Computed properties of Na3TaSe2Po2 (Fmm2)

Na3TaSe2Po2 was derived from Rb3TaSe2Po2 (Fmm2; itself a constructed crystal) by replacing Rb by Na.

How was it computed?
Our DFT code relaxed the cell in PBEsol, with our DFT code's soft PAW datasets, plane waves to 600 eV, Gaussian smearing of 0.02 eV. That geometry also served for the hybrid HSE06 (VASP) and PBEsol+SOC (VASP).

Computing times, on virtual CPUs of a shared AMD EPYC server
Method | k-points | One run
PBEsol (our DFT code) | 4×4×4 | 54 s on 1 CPU
PBEsol+SOC (VASP) | 4×4×4 | not given
mTASK (VASP) | 4×4×4 | not given
HSE06 (VASP) | 3×3×3 | not given
One run is the wall time to compute the 8-atom cell from scratch, at fixed geometry with those k-points, plus any analysis of its bands, orbitals and charges, which differs between methods.

Spin-orbit coupling splits the 6p bands of Po by 2 eV or more, so the gaps, masses and densities of states of a method without it are rough.

What does the calculation predict?
Band gap (eV): PBEsol gives 0.72, HSE06 gives 1.33, PBEsol+SOC gives 0.45
Formation energy (eV/atom): PBEsol gives −0.630
Volume per atom (Å³): PBEsol gives 29.52
Bulk modulus (GPa): PBEsol gives 19

In PBEsol the gap is direct; the valence edge is mainly Po p; the conduction edge is mainly Ta d. The machine-learned potential PET-MAD-S 1.6 disagrees on the formation energy, giving −0.861 eV/atom. r2SCAN in our DFT code has no result, as its relaxation didn't settle in 14 steps.

What is known of its stability?
At 0 K, PBEsol finds no imaginary vibration at the zone centre, though the machine-learned potential PET-MAD-S 1.6 finds it unstable, with imaginary vibration in a supercell of 64 atoms (down to 26i cm⁻¹).

Where are the atoms?
{"space_group": "Fmm2 (No. 42)", "abc_angstrom": [10.265, 11.514, 7.992], "angles": [90, 90, 90], "sites": [["Se", "8d", 0.311, 0, 0.1992], ["Na", "4a", 0, 0, 0.0006], ["Na", "8b", 0.25, 0.25, 0.0846], ["Ta", "4a", 0, 0, 0.528], ["Po", "8c", 0, 0.1966, 0.3347]]}